Relaxed structures from a DFT study of an O vacancy holding one H in amorphous In-Ga oxide (In:Ga = 1:5)

They can include metastable forms and reference structures, such as a clean host or a free molecule. Learned potentials proposed many of the starting structures, and made any amorphous part.

A periodic cell (Ga60HIn12O107, charge -1), relaxed in HSE06:
180
Lattice="12.9709 0 0 0 12.9709 0 0 0 12.9709" pbc="T T T"
O 5.756 1.788 0.049
O 8.236 0.274 0.133
O 7.514 8.234 0.126
O 5.771 10.997 0.092
Ga 6.443 12.866 0.196
Ga 0.218 3.087 0.323
O 6.267 5.24 0.341
Ga 11.845 7.77 0.333
O 12.717 9.379 0.336
O 9.267 10.562 0.287
Ga 3.918 1.305 0.351
O 12.878 6.275 0.38
O 2.45 7.578 0.358
Ga 9.111 1.888 0.519
Ga 4.712 6.245 0.536
O 0.161 11.804 0.537
O 10.244 5.392 0.63
O 2.908 12.851 0.72
Ga 1.165 0.334 0.778
O 1.666 4.226 0.805
O 8.022 3.305 1.044
In 5.95 3.395 1.458
O 11.953 3.65 1.566
Ga 4.985 10.998 1.743
O 0.422 1.607 1.855
O 3.84 2.341 1.916
Ga 11.877 5.494 1.878
Ga 0.011 10.496 1.925
O 5.473 12.783 1.868
O 5.017 7.437 2.036
In 8.924 4.818 2.127
O 4.35 4.953 2.133
O 11.276 7.478 2.106
Ga 9.588 10.657 2.072
O 9.922 1.746 2.198
Ga 2.802 3.839 2.218
In 7.018 8.277 2.242
In 2.749 8.255 2.298
O 3.471 10.212 2.477
Ga 11.761 2.1 2.611
O 8.293 6.7 2.734
O 11.297 10.734 2.711
O 0.878 9.048 2.808
O 6.284 10.175 2.802
O 8.912 9.177 2.87
O 8.708 12.009 3.02
O 0.33 6.037 3.084
O 0.971 11.728 3.076
O 6.221 2.442 3.274
O 10.615 5.269 3.438
In 4.84 0.949 3.502
Ga 9.847 7.623 3.505
O 11.462 0.448 3.579
Ga 4.772 6.319 3.602
Ga 12.749 7.757 3.589
Ga 9.627 0.531 3.68
O 3.006 6.849 3.761
Ga 2.531 11.105 3.821
Ga 7.248 11.249 3.934
O 2.138 3.966 3.972
O 7.83 4.494 3.986
Ga 0.105 12.924 4.188
O 12.11 2.891 4.297
O 3.53 12.522 4.354
Ga 1.572 5.777 4.532
O 6.263 7.436 4.497
O 11.299 8.452 4.468
O 1.307 1.227 4.61
Ga 7.284 2.918 4.648
O 6.279 12.646 4.662
O 8.682 1.644 4.825
Ga 7.587 6.129 4.829
In 10.993 10.468 4.796
Ga 11.322 4.424 4.872
O 5.01 5.173 5.042
O 3.921 2.087 5.084
Ga 0.839 2.948 5.11
O 9.155 7.073 5.224
O 0.75 7.329 5.208
O 7.79 10.255 5.383
Ga 3.81 3.84 5.508
O 2.162 10.343 5.474
O 12.447 11.8 5.554
O 9.783 12.273 5.623
Ga 2.847 0.689 5.72
O 0.034 4.801 5.667
O 2.577 5.218 6.164
O 6.707 2.32 6.342
In 6.649 8.828 6.342
Ga 5.705 12.151 6.347
Ga 8.053 0.977 6.447
O 5.179 10.372 6.443
O 10.345 4.256 6.468
O 7.752 5.518 6.616
Ga 1.383 8.285 6.586
O 10.24 9.839 6.617
O 3.223 8.185 6.69
Ga 9.552 6.065 6.834
Ga 3.469 10.007 6.804
O 1.672 12.818 6.829
O 1.571 2.651 6.85
In 4.206 6.345 6.948
O 12.945 9.445 6.881
Ga 8.742 11.007 6.932
Ga 0.842 11.162 6.875
Ga 11.131 12.669 6.902
O 4.282 0.079 7.041
O 11.685 1.482 7.037
O 11.314 6.766 6.977
Ga 12.841 5.792 7.24
O 7.345 12.432 7.175
Ga 11.351 8.569 7.282
O 4.397 3.835 7.364
Ga 10.468 2.76 7.581
O 5.871 7.384 7.573
O 9.053 1.564 7.847
Ga 5.873 2.905 7.92
O 0.921 7.139 8.011
O 7.751 9.839 8.03
In 0.589 1.114 8.071
O 2.203 10.373 8.081
O 12.543 12.034 8.09
In 2.33 4.096 8.171
O 9.93 11.943 8.28
O 0.157 4.619 8.614
In 7.178 6.11 8.58
O 9.164 6.712 8.609
O 7.131 3.981 8.789
O 3.339 5.863 8.827
Ga 3.942 0.265 8.86
O 5.236 1.617 9.145
O 11.177 8.745 9.134
O 2.303 0.923 9.348
O 10.321 3.263 9.364
In 11.587 10.779 9.383
Ga 9.215 0.343 9.54
Ga 2.044 6.954 9.487
O 3.988 11.589 9.7
Ga 8.507 3.274 9.831
Ga 7.795 10.203 9.803
O 12.821 1.799 9.9
Ga 2.436 10.437 9.971
Ga 10.156 7.456 10.082
O 2.261 3.641 10.191
O 2.671 8.492 10.207
O 7.814 1.653 10.347
Ga 12.696 5.074 10.36
Ga 11.051 1.769 10.533
O 0.654 10.7 10.472
O 11.004 5.827 10.593
O 6.651 6.519 10.581
O 8.601 8.71 10.633
O 6.164 9.778 10.617
O 8.52 11.773 10.551
Ga 1.647 1.925 10.763
Ga 6.007 1.714 10.896
O 1.115 6.2 10.912
O 5.584 3.655 11.032
O 8.556 4.495 11.226
Ga 3.749 3.877 11.284
O 11.087 11.037 11.319
Ga 4.978 11.14 11.305
O 5.677 12.901 11.411
Ga 6.5 8.148 11.502
Ga 6.826 4.968 11.59
O 3.378 2.124 11.788
O 12.366 3.953 11.771
O 3.317 10.336 11.796
Ga 3.297 8.523 11.948
Ga 10.43 4.527 11.995
O 10.561 7.988 12.037
O 10.235 2.564 12.136
Ga 12.747 10.75 12.065
Ga 9.61 12.068 12.142
O 3.493 5.374 12.317
O 4.897 7.746 12.314
O 0.796 1.569 12.354
Ga 9.074 8.923 12.44
Ga 1.634 5.904 12.744
H 10.656 0.096 12.783

A periodic cell (Ga60HIn12O107, charge +1), relaxed in r2SCAN:
180
Lattice="12.9709 0 0 0 12.9709 0 0 0 12.9709" pbc="T T T"
O 8.411 0.216 0.018
O 5.882 1.723 0.065
O 7.549 8.378 0.098
O 5.828 10.972 0.119
O 12.825 6.314 0.245
Ga 6.506 12.812 0.205
Ga 11.821 7.882 0.261
O 12.634 9.543 0.346
Ga 4.022 1.274 0.357
Ga 0.315 3.11 0.379
O 6.312 5.224 0.35
O 2.452 7.602 0.363
Ga 9.134 1.934 0.469
Ga 4.747 6.24 0.546
O 9.593 10.529 0.509
O 10.195 5.43 0.598
O 0.201 11.941 0.74
O 1.692 4.296 0.784
O 2.995 12.84 0.774
Ga 1.285 0.417 0.885
O 8.047 3.294 1.009
In 5.953 3.402 1.471
O 11.924 3.672 1.475
Ga 11.869 5.539 1.794
Ga 5 11.001 1.766
O 0.573 1.764 1.9
O 3.884 2.367 1.873
O 5.571 12.773 1.908
O 10.044 1.683 2.037
O 11.301 7.495 2.032
Ga 0.075 10.512 2.007
In 8.888 4.85 2.118
O 4.366 4.968 2.128
O 5.053 7.449 2.051
Ga 2.822 3.855 2.21
In 7.066 8.334 2.184
In 2.822 8.253 2.312
Ga 9.725 10.575 2.303
O 3.481 10.234 2.508
Ga 11.842 2.14 2.6
O 8.297 6.734 2.669
O 0.913 9.015 2.802
O 6.294 10.193 2.842
O 11.428 10.677 2.93
O 0.377 5.974 2.993
O 8.768 12.023 3.045
O 8.911 9.169 3.059
O 6.269 2.408 3.241
O 0.992 11.698 3.247
O 10.613 5.314 3.412
Ga 9.667 0.594 3.546
In 4.884 0.937 3.544
Ga 9.812 7.541 3.54
Ga 12.772 7.674 3.484
O 11.505 0.486 3.556
Ga 4.815 6.322 3.618
O 3.049 6.841 3.79
O 7.773 4.542 3.937
Ga 2.576 11.062 3.924
Ga 7.288 11.272 3.936
O 2.151 3.955 3.958
O 12.129 2.935 4.274
Ga 0.076 12.91 4.307
O 3.605 12.477 4.428
Ga 1.608 5.758 4.509
O 11.321 8.194 4.481
O 1.308 1.223 4.635
Ga 7.292 2.956 4.627
O 6.241 7.437 4.551
O 8.777 1.754 4.678
O 6.407 12.71 4.752
Ga 11.332 4.465 4.857
Ga 7.499 6.087 4.93
O 5.078 5.131 5.033
In 11.409 10.16 4.962
O 3.911 2.07 5.078
Ga 0.858 2.965 5.104
O 0.784 7.31 5.147
O 9.084 7.035 5.271
O 7.722 10.299 5.423
Ga 3.865 3.821 5.529
O 2.159 10.261 5.554
Ga 2.831 0.672 5.74
O 0.044 4.833 5.664
O 12.326 11.88 5.684
O 9.54 12.451 5.89
Ga 8.144 0.879 6.212
O 6.712 2.244 6.243
O 2.614 5.194 6.159
In 6.606 8.803 6.33
Ga 5.676 12.165 6.37
O 10.367 4.253 6.472
Ga 1.42 8.341 6.461
O 5.161 10.395 6.545
O 7.737 5.378 6.646
O 12.866 9.445 6.707
O 10.291 9.909 6.679
Ga 9.546 6.036 6.846
O 3.243 8.2 6.79
O 1.607 12.764 6.821
O 1.557 2.648 6.863
Ga 3.449 10.032 6.946
Ga 8.728 10.946 6.897
O 4.228 0.072 7.044
In 4.219 6.344 6.962
Ga 11.018 12.655 7.043
O 11.644 1.451 7.08
O 11.296 6.819 7.069
Ga 0.735 11.153 7.051
Ga 12.855 5.859 7.221
O 7.274 12.547 7.305
O 4.428 3.785 7.386
Ga 10.404 2.719 7.539
Ga 11.346 8.607 7.477
O 5.896 7.344 7.599
O 8.893 1.624 7.783
Ga 5.926 2.826 7.846
In 0.581 1.105 8.04
O 0.902 7.253 7.973
O 7.794 9.745 7.983
In 2.331 4.094 8.188
O 2.097 10.368 8.172
O 12.388 11.965 8.223
O 9.747 12.051 8.517
O 0.148 4.686 8.626
In 7.162 6.011 8.603
O 9.16 6.605 8.609
O 7.158 3.852 8.809
O 3.32 5.862 8.835
Ga 3.965 0.218 8.871
Ga 8.169 0.122 8.984
O 5.326 1.512 9.109
O 2.333 0.901 9.31
O 11.05 8.875 9.272
O 10.366 3.094 9.383
Ga 2.06 7.033 9.427
In 11.253 10.953 9.679
O 3.963 11.554 9.729
H 7.343 11.88 9.699
Ga 8.53 3.106 9.799
Ga 7.696 10.041 9.765
O 12.927 1.667 9.926
Ga 10.025 7.446 10.1
Ga 2.364 10.462 10.068
O 2.265 3.611 10.226
O 2.679 8.537 10.228
O 7.821 1.475 10.323
Ga 12.695 5.234 10.348
O 10.955 5.842 10.613
O 6.48 6.357 10.565
O 8.343 8.32 10.555
O 6.081 9.679 10.609
O 0.571 10.775 10.577
Ga 11.53 2.408 10.732
Ga 1.771 1.857 10.777
Ga 5.95 1.665 10.908
O 1.145 6.264 10.885
O 5.589 3.567 11.049
O 9.009 10.677 10.997
O 8.539 4.377 11.186
Ga 3.761 3.879 11.29
Ga 4.988 11.079 11.318
O 5.724 12.839 11.428
Ga 6.548 8.029 11.468
O 11.263 11.986 11.538
O 12.344 3.891 11.627
Ga 6.808 4.878 11.587
O 3.506 2.047 11.745
O 10.552 8.154 11.936
O 3.308 10.353 11.876
Ga 10.288 4.63 11.963
Ga 3.345 8.525 11.959
O 10.243 2.509 12.068
Ga 12.79 11.02 12.191
O 3.523 5.383 12.304
Ga 9.032 9.126 12.27
Ga 9.555 11.915 12.261
O 0.87 1.6 12.381
O 4.937 7.74 12.351
Ga 1.652 5.974 12.728

A periodic cell (Ga60HIn12O107, charge +1), relaxed in HSE06:
180
Lattice="12.9709 0 0 0 12.9709 0 0 0 12.9709" pbc="T T T"
O 8.406 0.224 0.014
O 5.871 1.728 0.067
O 7.543 8.379 0.091
O 5.818 10.996 0.117
Ga 6.496 12.827 0.203
O 6.299 5.187 0.329
O 12.826 6.323 0.256
Ga 11.803 7.876 0.267
Ga 4.013 1.29 0.358
Ga 0.32 3.109 0.391
O 2.468 7.599 0.366
O 12.609 9.538 0.355
Ga 9.144 1.937 0.47
Ga 4.754 6.225 0.548
O 9.586 10.531 0.519
O 10.194 5.409 0.605
O 0.211 11.924 0.732
O 1.69 4.299 0.795
O 2.984 12.858 0.757
Ga 1.273 0.416 0.858
O 8.061 3.279 1.061
In 5.961 3.389 1.472
O 11.933 3.669 1.483
Ga 11.87 5.533 1.798
Ga 5.012 11.003 1.772
O 0.56 1.746 1.887
O 3.884 2.374 1.874
O 5.563 12.777 1.911
O 10.072 1.643 2.016
O 5.078 7.436 2.048
O 11.293 7.483 2.035
Ga 0.064 10.51 2.01
In 8.895 4.854 2.132
O 4.379 4.967 2.127
Ga 2.835 3.865 2.211
In 7.078 8.327 2.171
In 2.825 8.259 2.307
Ga 9.726 10.57 2.309
O 3.498 10.227 2.521
Ga 11.849 2.138 2.609
O 8.295 6.729 2.675
O 0.915 9.011 2.778
O 6.315 10.188 2.823
O 11.424 10.683 2.943
O 0.37 5.976 3.001
O 8.914 9.156 3.044
O 8.774 12.009 3.063
O 6.243 2.421 3.254
O 0.982 11.687 3.256
O 10.618 5.295 3.409
Ga 9.67 0.587 3.531
In 4.882 0.936 3.548
Ga 9.821 7.544 3.535
Ga 12.78 7.676 3.478
O 11.503 0.506 3.592
Ga 4.822 6.326 3.616
O 3.054 6.841 3.762
O 7.782 4.535 3.949
Ga 2.574 11.065 3.918
Ga 7.286 11.261 3.941
O 2.152 3.962 3.954
O 12.149 2.948 4.275
Ga 0.076 12.908 4.313
O 3.589 12.489 4.41
Ga 1.613 5.766 4.506
O 11.334 8.212 4.464
O 1.302 1.221 4.65
Ga 7.294 2.948 4.622
O 6.25 7.43 4.571
O 8.759 1.727 4.662
O 6.382 12.684 4.746
Ga 11.346 4.471 4.859
Ga 7.519 6.09 4.927
O 5.065 5.14 5.033
In 11.427 10.16 4.97
O 3.903 2.071 5.084
Ga 0.873 2.97 5.1
O 0.806 7.33 5.128
O 9.116 7.012 5.256
O 7.713 10.287 5.427
Ga 3.87 3.824 5.533
O 2.162 10.279 5.554
Ga 2.833 0.663 5.735
O 0.046 4.857 5.666
O 12.332 11.876 5.689
O 9.542 12.444 5.914
Ga 8.158 0.882 6.219
O 6.727 2.249 6.247
O 2.62 5.197 6.153
In 6.589 8.807 6.339
Ga 5.683 12.159 6.378
O 10.386 4.256 6.477
Ga 1.415 8.339 6.466
O 7.757 5.398 6.648
O 5.158 10.393 6.554
O 12.873 9.45 6.719
O 10.297 9.905 6.671
Ga 9.559 6.041 6.847
O 3.238 8.205 6.775
O 1.606 12.778 6.829
O 1.534 2.673 6.871
Ga 3.445 10.033 6.937
Ga 8.733 10.935 6.889
O 4.224 0.051 7.043
In 4.208 6.355 6.958
O 11.646 1.444 7.099
O 11.301 6.832 7.079
Ga 0.746 11.16 7.056
Ga 11.023 12.653 7.053
Ga 12.849 5.86 7.229
O 7.279 12.553 7.298
O 4.425 3.784 7.384
Ga 10.415 2.722 7.542
Ga 11.351 8.617 7.486
O 5.896 7.328 7.585
O 8.909 1.624 7.779
Ga 5.925 2.831 7.843
In 0.586 1.12 8.038
O 0.902 7.253 7.97
O 7.787 9.755 7.982
In 2.333 4.103 8.181
O 2.107 10.373 8.172
O 12.395 11.961 8.222
O 9.76 12.049 8.534
O 0.15 4.707 8.639
In 7.174 6.018 8.592
O 9.164 6.615 8.608
O 7.159 3.859 8.801
O 3.304 5.872 8.816
Ga 3.952 0.218 8.865
Ga 8.181 0.114 8.976
O 5.315 1.512 9.096
O 2.328 0.909 9.31
O 11.047 8.892 9.276
O 10.362 3.097 9.382
Ga 2.047 7.029 9.43
In 11.277 10.961 9.674
O 3.948 11.567 9.743
H 7.333 11.89 9.693
Ga 8.528 3.107 9.792
Ga 7.69 10.037 9.765
O 12.922 1.676 9.918
Ga 10.02 7.456 10.104
Ga 2.365 10.455 10.073
O 2.281 3.609 10.205
O 2.667 8.528 10.233
O 7.817 1.476 10.299
Ga 12.683 5.244 10.357
O 10.944 5.849 10.623
O 6.501 6.355 10.552
O 8.34 8.324 10.551
O 6.077 9.681 10.611
O 0.573 10.765 10.588
Ga 11.532 2.424 10.728
Ga 1.764 1.87 10.77
Ga 5.954 1.66 10.884
O 1.142 6.26 10.892
O 5.58 3.555 11.031
O 8.959 10.681 11.024
O 8.528 4.358 11.193
Ga 3.756 3.877 11.29
Ga 4.986 11.085 11.318
O 5.719 12.851 11.427
Ga 6.548 8.027 11.461
O 11.247 11.945 11.539
O 12.336 3.899 11.625
Ga 6.795 4.867 11.565
O 3.48 2.066 11.76
O 10.534 8.153 11.946
O 3.32 10.334 11.867
Ga 10.277 4.629 11.964
Ga 3.356 8.511 11.952
O 10.241 2.514 12.064
Ga 12.779 10.998 12.195
O 3.517 5.372 12.312
O 4.939 7.713 12.336
Ga 9.021 9.135 12.269
Ga 9.539 11.908 12.268
O 0.854 1.612 12.371
Ga 1.65 5.978 12.737

A periodic cell (Ga60HIn12O107, charge +1), relaxed in r2SCAN:
180
Lattice="12.9709 0 0 0 12.9709 0 0 0 12.9709" pbc="T T T"
O 5.828 1.772 0.105
O 7.471 8.189 0.141
O 5.829 10.974 0.074
O 9.256 10.534 0.231
Ga 6.483 12.855 0.184
Ga 0.232 3.091 0.348
O 12.841 6.271 0.345
Ga 11.868 7.811 0.326
O 12.672 9.466 0.312
Ga 3.949 1.322 0.362
O 6.29 5.274 0.391
O 2.378 7.624 0.373
Ga 9.163 1.93 0.596
O 10.225 5.412 0.628
Ga 4.714 6.263 0.565
O 0.129 11.91 0.576
O 1.655 4.252 0.823
O 2.984 12.844 0.769
Ga 1.244 0.356 0.86
O 8.03 3.304 1.027
In 5.947 3.429 1.499
O 11.903 3.651 1.557
Ga 5.004 10.991 1.722
O 0.44 1.663 1.852
O 3.853 2.368 1.903
Ga 11.876 5.511 1.874
Ga 0.029 10.523 1.928
O 5.59 12.758 1.881
Ga 9.588 10.65 2.044
In 8.925 4.822 2.139
O 4.986 7.455 2.059
O 11.288 7.492 2.084
O 9.93 1.695 2.236
Ga 2.79 3.855 2.235
O 4.346 4.963 2.155
In 2.762 8.257 2.323
In 7.003 8.268 2.279
O 3.475 10.228 2.445
Ga 11.769 2.108 2.639
O 11.3 10.75 2.676
O 8.282 6.69 2.758
O 0.873 9.067 2.805
O 8.934 9.159 2.826
O 6.276 10.168 2.81
O 8.701 12.032 2.946
O 1.02 11.757 3.049
O 0.354 6.032 3.062
O 6.274 2.422 3.273
In 4.884 0.938 3.504
O 10.617 5.33 3.46
Ga 9.848 7.589 3.515
O 11.509 0.444 3.58
Ga 4.761 6.314 3.626
Ga 12.761 7.751 3.573
Ga 9.67 0.463 3.774
O 3.005 6.856 3.807
Ga 2.565 11.096 3.823
Ga 7.256 11.272 3.895
O 2.144 3.97 3.993
O 7.864 4.474 4.001
Ga 0.151 12.922 4.193
O 12.096 2.905 4.312
O 3.573 12.513 4.347
O 6.26 7.431 4.486
O 11.299 8.4 4.473
O 1.338 1.249 4.583
Ga 1.568 5.781 4.554
Ga 7.313 2.902 4.669
In 11.007 10.419 4.748
O 6.337 12.676 4.685
Ga 7.571 6.101 4.845
O 8.727 1.64 4.882
Ga 11.312 4.446 4.887
O 5.04 5.156 5.049
O 3.954 2.089 5.08
Ga 0.834 2.956 5.118
O 0.739 7.334 5.208
O 9.108 7.101 5.259
O 7.806 10.242 5.319
Ga 3.814 3.84 5.506
O 2.182 10.329 5.474
O 12.478 11.759 5.527
O 9.818 12.249 5.53
Ga 2.876 0.693 5.702
O 0.029 4.805 5.684
O 2.577 5.214 6.187
In 6.661 8.773 6.266
Ga 5.719 12.104 6.336
O 6.696 2.303 6.352
O 5.191 10.334 6.416
Ga 8.007 0.946 6.458
O 10.324 4.248 6.484
O 7.73 5.484 6.632
Ga 1.371 8.249 6.612
O 10.246 9.812 6.574
O 3.206 8.162 6.754
Ga 3.483 9.979 6.82
Ga 11.195 12.615 6.812
O 1.685 12.819 6.789
O 1.563 2.645 6.856
Ga 9.528 6.071 6.851
O 12.954 9.438 6.922
Ga 8.739 10.94 6.865
Ga 0.881 11.146 6.861
O 4.311 0.067 7.022
O 11.644 1.455 7.035
In 4.209 6.321 6.991
O 11.298 6.756 7.006
O 7.375 12.365 7.185
Ga 12.812 5.758 7.28
Ga 11.35 8.565 7.29
O 4.395 3.841 7.38
Ga 10.422 2.736 7.559
O 5.86 7.391 7.589
O 8.985 1.532 7.91
Ga 5.864 2.897 7.921
O 7.768 9.734 7.945
In 0.585 1.103 8.046
O 0.903 7.102 8.04
O 2.215 10.396 8.096
O 12.584 12.041 8.074
In 2.317 4.087 8.19
O 10.005 11.868 8.185
O 0.131 4.558 8.636
In 7.152 6.105 8.595
O 9.152 6.69 8.635
Ga 3.955 0.252 8.826
O 7.141 3.945 8.806
O 3.343 5.832 8.898
O 5.234 1.614 9.149
O 11.155 8.777 9.153
O 2.315 0.931 9.31
Ga 9.389 0.227 9.363
O 10.306 3.215 9.376
In 11.655 10.781 9.399
Ga 2.046 6.958 9.509
Ga 7.715 10.089 9.702
O 3.99 11.601 9.706
O 12.821 1.706 9.937
Ga 8.503 3.315 9.856
Ga 2.429 10.451 9.978
Ga 10.152 7.449 10.082
O 2.634 8.516 10.228
O 2.215 3.632 10.251
O 8.424 11.731 10.347
Ga 12.71 5.061 10.382
Ga 11.067 1.792 10.529
O 0.609 10.725 10.496
O 7.64 1.785 10.574
O 11.014 5.823 10.599
O 6.642 6.525 10.604
O 8.589 8.703 10.634
O 6.112 9.749 10.585
Ga 1.667 1.89 10.737
O 1.117 6.191 10.93
Ga 5.657 1.796 10.999
O 5.553 3.76 11.042
Ga 3.721 3.967 11.273
O 8.582 4.512 11.26
Ga 4.973 11.15 11.305
O 11.1 11.478 11.338
H 8.069 1.388 11.352
O 5.702 12.902 11.423
Ga 6.442 8.146 11.515
Ga 6.843 4.998 11.638
O 3.641 2.07 11.662
O 12.329 3.891 11.761
O 3.292 10.377 11.812
Ga 9.371 11.887 11.938
Ga 10.444 4.547 12.004
O 10.589 8.035 12.011
Ga 3.249 8.557 11.979
O 10.225 2.472 12.129
Ga 12.732 10.884 12.098
O 4.852 7.772 12.346
O 1.005 1.621 12.405
O 3.476 5.411 12.358
Ga 9.034 8.823 12.463
Ga 1.622 5.936 12.771
O 8.401 0.274 12.884

A periodic cell (Ga60HIn12O107, charge +1), relaxed in HSE06:
180
Lattice="12.9709 0 0 0 12.9709 0 0 0 12.9709" pbc="T T T"
O 5.826 1.782 0.107
O 7.467 8.205 0.132
O 5.822 10.995 0.075
O 9.268 10.543 0.229
Ga 6.473 12.867 0.183
Ga 11.851 7.802 0.333
O 12.628 9.468 0.322
Ga 3.949 1.333 0.363
Ga 0.235 3.096 0.351
O 6.282 5.246 0.374
O 12.845 6.279 0.357
O 2.392 7.624 0.376
Ga 9.169 1.93 0.594
O 10.227 5.39 0.633
Ga 4.721 6.248 0.569
O 0.153 11.892 0.577
O 2.977 12.861 0.75
Ga 1.24 0.36 0.832
O 1.654 4.255 0.835
O 8.045 3.29 1.081
In 5.958 3.42 1.503
O 11.913 3.641 1.56
Ga 5.012 10.996 1.727
O 0.429 1.645 1.837
O 3.853 2.372 1.902
Ga 11.876 5.498 1.879
Ga 0.02 10.52 1.935
O 5.576 12.767 1.879
Ga 9.591 10.649 2.046
In 8.93 4.831 2.148
O 5.005 7.443 2.055
O 11.278 7.472 2.087
O 9.961 1.641 2.208
Ga 2.802 3.861 2.237
O 4.361 4.959 2.158
In 2.766 8.265 2.317
In 7.008 8.263 2.269
O 3.489 10.224 2.461
Ga 11.778 2.101 2.643
O 11.295 10.764 2.69
O 8.283 6.692 2.753
O 0.873 9.054 2.778
O 8.933 9.15 2.8
O 6.289 10.163 2.793
O 8.701 12.017 2.958
O 0.342 6.027 3.072
O 1.009 11.736 3.073
O 6.25 2.432 3.285
In 4.88 0.94 3.508
O 10.619 5.293 3.45
Ga 9.852 7.601 3.503
O 11.512 0.462 3.623
Ga 4.765 6.317 3.627
Ga 12.765 7.747 3.566
Ga 9.675 0.45 3.767
O 3.006 6.855 3.779
Ga 2.567 11.099 3.826
Ga 7.254 11.258 3.899
O 2.149 3.975 3.992
O 7.854 4.477 4.004
Ga 0.155 12.92 4.204
O 12.118 2.912 4.31
O 3.561 12.526 4.337
O 11.308 8.421 4.444
Ga 1.571 5.785 4.55
O 6.272 7.428 4.497
O 1.336 1.247 4.597
Ga 7.313 2.9 4.662
O 6.313 12.649 4.675
Ga 7.591 6.108 4.843
In 11.034 10.423 4.763
O 8.708 1.617 4.864
Ga 11.323 4.441 4.886
O 3.946 2.092 5.087
Ga 0.846 2.96 5.117
O 5.02 5.172 5.059
O 9.149 7.071 5.234
O 0.754 7.345 5.193
O 7.789 10.225 5.322
Ga 3.816 3.844 5.513
O 2.188 10.343 5.48
O 12.483 11.762 5.542
O 9.826 12.23 5.534
Ga 2.876 0.689 5.702
O 0.028 4.819 5.686
O 2.575 5.214 6.185
In 6.635 8.778 6.276
Ga 5.718 12.099 6.337
O 6.706 2.313 6.355
O 5.182 10.333 6.432
Ga 8.005 0.95 6.455
O 10.341 4.247 6.487
O 7.755 5.51 6.634
Ga 1.368 8.248 6.607
O 10.246 9.796 6.566
O 3.201 8.164 6.746
Ga 9.547 6.08 6.848
Ga 3.475 9.977 6.824
Ga 11.195 12.61 6.817
O 1.685 12.826 6.798
O 1.541 2.66 6.868
O 12.961 9.441 6.921
Ga 8.744 10.928 6.852
Ga 0.888 11.15 6.873
O 4.311 0.056 7.025
In 4.196 6.325 6.992
O 11.307 6.771 7.021
O 11.641 1.445 7.051
O 7.38 12.363 7.16
Ga 12.812 5.762 7.281
Ga 11.359 8.577 7.311
O 4.389 3.841 7.382
Ga 10.423 2.733 7.559
O 5.86 7.371 7.576
O 8.994 1.52 7.897
Ga 5.86 2.904 7.923
O 7.757 9.744 7.943
In 0.583 1.105 8.045
O 0.901 7.109 8.036
O 2.219 10.397 8.104
O 12.587 12.037 8.082
In 2.314 4.093 8.186
O 10.013 11.856 8.184
O 0.139 4.584 8.648
In 7.169 6.114 8.585
O 9.161 6.705 8.633
Ga 3.945 0.253 8.826
O 7.143 3.955 8.799
O 3.324 5.84 8.882
O 5.226 1.617 9.144
O 11.162 8.797 9.168
Ga 9.392 0.217 9.348
O 2.307 0.933 9.311
O 10.289 3.206 9.37
In 11.665 10.795 9.414
Ga 2.032 6.956 9.509
Ga 7.716 10.094 9.7
O 3.976 11.611 9.719
O 12.812 1.708 9.93
Ga 8.493 3.313 9.859
Ga 2.427 10.445 9.988
Ga 10.154 7.459 10.085
O 2.229 3.627 10.236
O 2.623 8.508 10.233
O 8.431 11.734 10.342
Ga 12.703 5.07 10.39
Ga 11.059 1.796 10.523
O 0.607 10.716 10.513
O 7.626 1.791 10.572
O 11.008 5.827 10.602
O 6.662 6.532 10.593
O 8.6 8.722 10.63
O 6.12 9.755 10.593
Ga 1.653 1.901 10.725
O 1.118 6.186 10.937
Ga 5.643 1.802 10.994
O 5.543 3.766 11.023
H 8.056 1.38 11.336
Ga 3.717 3.967 11.275
O 8.571 4.5 11.266
Ga 4.971 11.157 11.306
O 11.102 11.492 11.341
O 5.689 12.914 11.429
Ga 6.44 8.146 11.512
Ga 6.833 4.999 11.619
O 3.645 2.082 11.668
O 12.325 3.9 11.766
O 3.306 10.358 11.805
Ga 9.368 11.896 11.935
Ga 10.439 4.546 12.004
O 10.569 8.02 12.023
Ga 3.258 8.541 11.972
O 10.221 2.474 12.122
Ga 12.721 10.874 12.107
O 4.854 7.745 12.332
O 1.004 1.636 12.394
O 3.471 5.399 12.371
Ga 9.028 8.839 12.457
Ga 1.621 5.939 12.781
O 8.393 0.28 12.876
